Relaxed structures: Y3BiO7

In Y3BiO7, one Bi atom in 4 (site 2 of 2) was replaced by Ge or Hf. All runs used one cell of 44 atoms, in which the atoms and the lattice relaxed.

Y3BiO7 (P-1), relaxed in HSE06:
{"group": "P-1", "cell": {"a": 6.469, "b": 6.472, "c": 7.626, "alpha": 89.66, "beta": 73.13, "gamma": 81.4}, "sites": [["Bi", "1a", 0, 0, 0], ["Bi", "1b", 0, 0, 0.5], ["O", "2i", 0.0701, 0.2954, 0.515], ["O", "2i", 0.0763, 0.2985, 0.9516], ["O", "2i", 0.0942, 0.8815, 0.7256], ["O", "2i", 0.327, 0.9255, 0.964], ["O", "2i", 0.3461, 0.933, 0.3803], ["O", "2i", 0.3513, 0.4431, 0.167], ["O", "2i", 0.3624, 0.4547, 0.6557], ["Y", "2i", 0.0057, 0.5377, 0.7488], ["Y", "2i", 0.4637, 0.2705, 0.8828], ["Y", "2i", 0.4748, 0.2662, 0.3877]]}

Y3BiO7 (P-1), relaxed in PBEsol:
{"group": "P-1", "cell": {"a": 6.453, "b": 6.477, "c": 7.613, "alpha": 89.68, "beta": 73.1, "gamma": 81.28}, "sites": [["Bi", "1a", 0, 0, 0], ["Bi", "1b", 0, 0, 0.5], ["O", "2i", 0.0736, 0.2983, 0.5133], ["O", "2i", 0.077, 0.3018, 0.9519], ["O", "2i", 0.1041, 0.8752, 0.7234], ["O", "2i", 0.3314, 0.9273, 0.9644], ["O", "2i", 0.3506, 0.9329, 0.3783], ["O", "2i", 0.3522, 0.444, 0.1672], ["O", "2i", 0.3631, 0.4538, 0.6551], ["Y", "2i", 0.0055, 0.5384, 0.7483], ["Y", "2i", 0.4622, 0.272, 0.8828], ["Y", "2i", 0.4762, 0.2657, 0.3876]]}

Y3BiO7 (P-1), relaxed in r2SCAN:
{"group": "P-1", "cell": {"a": 6.487, "b": 6.497, "c": 7.644, "alpha": 89.69, "beta": 73.1, "gamma": 81.31}, "sites": [["Bi", "1a", 0, 0, 0], ["Bi", "1b", 0, 0, 0.5], ["O", "2i", 0.0712, 0.2964, 0.5145], ["O", "2i", 0.0759, 0.2996, 0.9517], ["O", "2i", 0.0988, 0.8792, 0.7245], ["O", "2i", 0.3291, 0.926, 0.9636], ["O", "2i", 0.3484, 0.9328, 0.3794], ["O", "2i", 0.3515, 0.4436, 0.1671], ["O", "2i", 0.3624, 0.4546, 0.6555], ["Y", "2i", 0.0055, 0.538, 0.7484], ["Y", "2i", 0.4629, 0.271, 0.8827], ["Y", "2i", 0.4767, 0.2651, 0.3871]]}

Y3BiO7 (P-1), relaxed in r2SCAN+D3(BJ):
{"group": "P-1", "cell": {"a": 6.469, "b": 6.481, "c": 7.621, "alpha": 89.71, "beta": 73.08, "gamma": 81.27}, "sites": [["Bi", "1a", 0, 0, 0], ["Bi", "1b", 0, 0, 0.5], ["O", "2i", 0.0712, 0.2964, 0.5145], ["O", "2i", 0.0755, 0.2998, 0.9518], ["O", "2i", 0.0998, 0.879, 0.7242], ["O", "2i", 0.3297, 0.9259, 0.963], ["O", "2i", 0.3486, 0.9328, 0.3792], ["O", "2i", 0.3517, 0.4438, 0.1672], ["O", "2i", 0.3625, 0.4543, 0.6554], ["Y", "2i", 0.0055, 0.5381, 0.7482], ["Y", "2i", 0.4627, 0.2712, 0.8827], ["Y", "2i", 0.4776, 0.2644, 0.3865]]}

Ge substituting for Bi (site 2 of 2) in Y3BiO7 (P-1), 1 in 4, spin-polarized, relaxed in HSE06:
{"group": "P-1", "cell": {"a": 8.369, "b": 8.384, "c": 9.779, "alpha": 65.74, "beta": 89.38, "gamma": 72.24}, "sites": [["Bi", "1h", 0.5, 0.5, 0.5], ["Bi", "2i", 0.2457, 0.0089, 0.2458], ["Ge", "1c", 0, 0.5, 0], ["O", "2i", 0.0302, 0.3458, 0.485], ["O", "2i", 0.0695, 0.9458, 0.1487], ["O", "2i", 0.094, 0.5219, 0.8241], ["O", "2i", 0.1163, 0.046, 0.4157], ["O", "2i", 0.1274, 0.6205, 0.0651], ["O", "2i", 0.2003, 0.2851, 0.0953], ["O", "2i", 0.2134, 0.1704, 0.7685], ["O", "2i", 0.285, 0.8352, 0.7317], ["O", "2i", 0.2851, 0.7294, 0.4009], ["O", "2i", 0.3502, 0.3851, 0.417], ["O", "2i", 0.385, 0.9547, 0.0863], ["O", "2i", 0.3907, 0.4875, 0.691], ["O", "2i", 0.4315, 0.0509, 0.3505], ["O", "2i", 0.463, 0.6558, 0.0156], ["Y", "2i", 0.0522, 0.6185, 0.313], ["Y", "2i", 0.1398, 0.7458, 0.6091], ["Y", "2i", 0.2086, 0.8849, 0.9421], ["Y", "2i", 0.2885, 0.1181, 0.5578], ["Y", "2i", 0.3521, 0.257, 0.8984], ["Y", "2i", 0.4539, 0.3772, 0.1889]]}

Ge substituting for Bi (site 2 of 2) in Y3BiO7 (P-1), 1 in 4, spin-polarized, relaxed in PBEsol:
{"group": "P-1", "cell": {"a": 8.349, "b": 8.355, "c": 9.749, "alpha": 89.8, "beta": 66.0, "gamma": 72.32}, "sites": [["Bi", "1d", 0.5, 0, 0], ["Bi", "2i", 0.0078, 0.7451, 0.7464], ["Ge", "1h", 0.5, 0.5, 0.5], ["O", "2i", 0.0462, 0.6155, 0.919], ["O", "2i", 0.0467, 0.1142, 0.4156], ["O", "2i", 0.0515, 0.9327, 0.8525], ["O", "2i", 0.0552, 0.4331, 0.3534], ["O", "2i", 0.1667, 0.2129, 0.7672], ["O", "2i", 0.1695, 0.7134, 0.2681], ["O", "2i", 0.2731, 0.2222, 0.0988], ["O", "2i", 0.287, 0.7027, 0.5952], ["O", "2i", 0.3454, 0.0335, 0.4852], ["O", "2i", 0.3471, 0.53, 0.9863], ["O", "2i", 0.3796, 0.3646, 0.432], ["O", "2i", 0.3822, 0.8482, 0.9165], ["O", "2i", 0.4793, 0.4057, 0.679], ["O", "2i", 0.487, 0.8935, 0.1945], ["Y", "2i", 0.1172, 0.7875, 0.0587], ["Y", "2i", 0.1195, 0.2896, 0.5561], ["Y", "2i", 0.2572, 0.3589, 0.8891], ["Y", "2i", 0.2576, 0.85, 0.3984], ["Y", "2i", 0.3814, 0.947, 0.6878], ["Y", "2i", 0.3824, 0.4476, 0.193]]}

Ge substituting for Bi (site 2 of 2) in Y3BiO7 (P-1), 1 in 4, spin-polarized, relaxed in r2SCAN:
{"group": "P-1", "cell": {"a": 8.383, "b": 8.401, "c": 9.806, "alpha": 65.78, "beta": 89.52, "gamma": 72.27}, "sites": [["Bi", "1h", 0.5, 0.5, 0.5], ["Bi", "2i", 0.2453, 0.0086, 0.2459], ["Ge", "1c", 0, 0.5, 0], ["O", "2i", 0.0301, 0.3459, 0.4854], ["O", "2i", 0.0684, 0.9452, 0.1476], ["O", "2i", 0.0941, 0.5229, 0.8236], ["O", "2i", 0.1158, 0.0455, 0.4168], ["O", "2i", 0.1304, 0.6203, 0.0663], ["O", "2i", 0.2006, 0.2864, 0.095], ["O", "2i", 0.2133, 0.1704, 0.7683], ["O", "2i", 0.2818, 0.7281, 0.4004], ["O", "2i", 0.286, 0.8345, 0.7323], ["O", "2i", 0.3493, 0.3836, 0.4168], ["O", "2i", 0.3857, 0.9542, 0.0859], ["O", "2i", 0.3917, 0.4872, 0.6922], ["O", "2i", 0.4318, 0.0516, 0.3511], ["O", "2i", 0.4644, 0.655, 0.0156], ["Y", "2i", 0.0535, 0.6182, 0.3117], ["Y", "2i", 0.1404, 0.7447, 0.6099], ["Y", "2i", 0.2093, 0.883, 0.943], ["Y", "2i", 0.2879, 0.1177, 0.5581], ["Y", "2i", 0.351, 0.2575, 0.8981], ["Y", "2i", 0.4503, 0.3781, 0.1886]]}

Ge substituting for Bi (site 2 of 2) in Y3BiO7 (P-1), 1 in 4, spin-polarized, relaxed in r2SCAN+D3(BJ):
{"group": "P-1", "cell": {"a": 8.357, "b": 8.377, "c": 9.779, "alpha": 65.8, "beta": 89.56, "gamma": 72.31}, "sites": [["Bi", "1h", 0.5, 0.5, 0.5], ["Bi", "2i", 0.2452, 0.0086, 0.2459], ["Ge", "1c", 0, 0.5, 0], ["O", "2i", 0.0302, 0.3458, 0.4855], ["O", "2i", 0.0683, 0.9453, 0.1474], ["O", "2i", 0.094, 0.5229, 0.8233], ["O", "2i", 0.1155, 0.0454, 0.4168], ["O", "2i", 0.13, 0.6207, 0.0662], ["O", "2i", 0.2013, 0.2868, 0.0955], ["O", "2i", 0.2134, 0.1703, 0.7681], ["O", "2i", 0.2813, 0.7279, 0.4], ["O", "2i", 0.2863, 0.8342, 0.7326], ["O", "2i", 0.3492, 0.3836, 0.4165], ["O", "2i", 0.386, 0.9541, 0.086], ["O", "2i", 0.3918, 0.487, 0.6922], ["O", "2i", 0.4318, 0.0512, 0.3516], ["O", "2i", 0.4642, 0.6547, 0.016], ["Y", "2i", 0.0539, 0.618, 0.3115], ["Y", "2i", 0.1407, 0.7445, 0.6099], ["Y", "2i", 0.2094, 0.8829, 0.9431], ["Y", "2i", 0.2878, 0.1176, 0.5581], ["Y", "2i", 0.3508, 0.2577, 0.8981], ["Y", "2i", 0.4494, 0.3781, 0.1885]]}

Hf substituting for Bi (site 2 of 2) in Y3BiO7 (P-1), 1 in 4, spin-polarized, relaxed in HSE06:
{"group": "P-1", "cell": {"a": 8.342, "b": 8.451, "c": 9.806, "alpha": 90.3, "beta": 113.37, "gamma": 107.41}, "sites": [["Bi", "1h", 0.5, 0.5, 0.5], ["Bi", "2i", 0.0025, 0.7521, 0.7496], ["Hf", "1d", 0.5, 0, 0], ["O", "2i", 0.0374, 0.5666, 0.6416], ["O", "2i", 0.0463, 0.0649, 0.149], ["O", "2i", 0.0508, 0.3835, 0.0883], ["O", "2i", 0.0603, 0.8856, 0.5859], ["O", "2i", 0.1617, 0.7854, 0.2305], ["O", "2i", 0.1713, 0.2888, 0.7296], ["O", "2i", 0.2722, 0.2797, 0.4037], ["O", "2i", 0.2724, 0.787, 0.8998], ["O", "2i", 0.3435, 0.4713, 0.011], ["O", "2i", 0.3685, 0.9727, 0.5133], ["O", "2i", 0.3789, 0.645, 0.5804], ["O", "2i", 0.3801, 0.1516, 0.0779], ["O", "2i", 0.4794, 0.6006, 0.3077], ["O", "2i", 0.4912, 0.1026, 0.8089], ["Y", "2i", 0.1163, 0.7063, 0.4397], ["Y", "2i", 0.123, 0.2161, 0.9419], ["Y", "2i", 0.2516, 0.6449, 0.1015], ["Y", "2i", 0.2626, 0.1445, 0.6106], ["Y", "2i", 0.3682, 0.0469, 0.2903], ["Y", "2i", 0.3913, 0.5533, 0.8149]]}

Hf substituting for Bi (site 2 of 2) in Y3BiO7 (P-1), 1 in 4, spin-polarized, relaxed in PBEsol:
{"group": "P-1", "cell": {"a": 8.382, "b": 8.404, "c": 9.783, "alpha": 90.36, "beta": 113.77, "gamma": 107.41}, "sites": [["Bi", "1h", 0.5, 0.5, 0.5], ["Bi", "2i", 0.0014, 0.7507, 0.751], ["Hf", "1d", 0.5, 0, 0], ["O", "2i", 0.0421, 0.0651, 0.1413], ["O", "2i", 0.0422, 0.5663, 0.6409], ["O", "2i", 0.0497, 0.8863, 0.5846], ["O", "2i", 0.0524, 0.3869, 0.0857], ["O", "2i", 0.1651, 0.7864, 0.2307], ["O", "2i", 0.1696, 0.2885, 0.7326], ["O", "2i", 0.2755, 0.782, 0.9017], ["O", "2i", 0.2756, 0.2754, 0.401], ["O", "2i", 0.3449, 0.9678, 0.5107], ["O", "2i", 0.3469, 0.4712, 0.0127], ["O", "2i", 0.3784, 0.651, 0.5802], ["O", "2i", 0.3828, 0.1519, 0.0815], ["O", "2i", 0.4851, 0.6004, 0.3053], ["O", "2i", 0.4874, 0.1017, 0.8071], ["Y", "2i", 0.1152, 0.7126, 0.441], ["Y", "2i", 0.1221, 0.2131, 0.945], ["Y", "2i", 0.2549, 0.6475, 0.1033], ["Y", "2i", 0.2577, 0.143, 0.6081], ["Y", "2i", 0.3862, 0.0493, 0.3063], ["Y", "2i", 0.3876, 0.5582, 0.813]]}

Hf substituting for Bi (site 2 of 2) in Y3BiO7 (P-1), 1 in 4, spin-polarized, relaxed in r2SCAN:
{"group": "P-1", "cell": {"a": 8.362, "b": 8.465, "c": 9.84, "alpha": 90.37, "beta": 113.41, "gamma": 107.4}, "sites": [["Bi", "1h", 0.5, 0.5, 0.5], ["Bi", "2i", 0.003, 0.7517, 0.7499], ["Hf", "1d", 0.5, 0, 0], ["O", "2i", 0.0388, 0.5659, 0.6409], ["O", "2i", 0.0461, 0.065, 0.147], ["O", "2i", 0.0503, 0.3848, 0.0877], ["O", "2i", 0.0591, 0.8862, 0.5851], ["O", "2i", 0.1629, 0.7862, 0.2308], ["O", "2i", 0.1709, 0.2889, 0.7302], ["O", "2i", 0.2727, 0.2775, 0.4029], ["O", "2i", 0.2747, 0.785, 0.8997], ["O", "2i", 0.344, 0.4708, 0.0115], ["O", "2i", 0.3655, 0.9729, 0.5137], ["O", "2i", 0.3791, 0.1502, 0.0776], ["O", "2i", 0.3797, 0.6479, 0.5817], ["O", "2i", 0.4803, 0.6007, 0.307], ["O", "2i", 0.4897, 0.1022, 0.8092], ["Y", "2i", 0.1171, 0.708, 0.4396], ["Y", "2i", 0.1225, 0.2157, 0.9426], ["Y", "2i", 0.2527, 0.6456, 0.1018], ["Y", "2i", 0.2619, 0.1449, 0.6107], ["Y", "2i", 0.3703, 0.0487, 0.2917], ["Y", "2i", 0.3897, 0.555, 0.8151]]}

Hf substituting for Bi (site 2 of 2) in Y3BiO7 (P-1), 1 in 4, spin-polarized, relaxed in r2SCAN+D3(BJ):
{"group": "P-1", "cell": {"a": 8.338, "b": 8.438, "c": 9.818, "alpha": 90.42, "beta": 113.42, "gamma": 107.38}, "sites": [["Bi", "1h", 0.5, 0.5, 0.5], ["Bi", "2i", 0.003, 0.7516, 0.7499], ["Hf", "1d", 0.5, 0, 0], ["O", "2i", 0.0388, 0.5658, 0.6406], ["O", "2i", 0.0459, 0.065, 0.1466], ["O", "2i", 0.0502, 0.3851, 0.0879], ["O", "2i", 0.0588, 0.8864, 0.5851], ["O", "2i", 0.1631, 0.7865, 0.2311], ["O", "2i", 0.1707, 0.2891, 0.7303], ["O", "2i", 0.2729, 0.277, 0.4026], ["O", "2i", 0.2751, 0.7841, 0.8993], ["O", "2i", 0.344, 0.4707, 0.0116], ["O", "2i", 0.3656, 0.9731, 0.5138], ["O", "2i", 0.3789, 0.1504, 0.0775], ["O", "2i", 0.3801, 0.6486, 0.5821], ["O", "2i", 0.4802, 0.6006, 0.3071], ["O", "2i", 0.4895, 0.1021, 0.809], ["Y", "2i", 0.1174, 0.7084, 0.4397], ["Y", "2i", 0.1223, 0.2159, 0.9425], ["Y", "2i", 0.2529, 0.6459, 0.1019], ["Y", "2i", 0.2618, 0.145, 0.6106], ["Y", "2i", 0.3705, 0.0498, 0.292], ["Y", "2i", 0.3896, 0.5558, 0.8154]]}
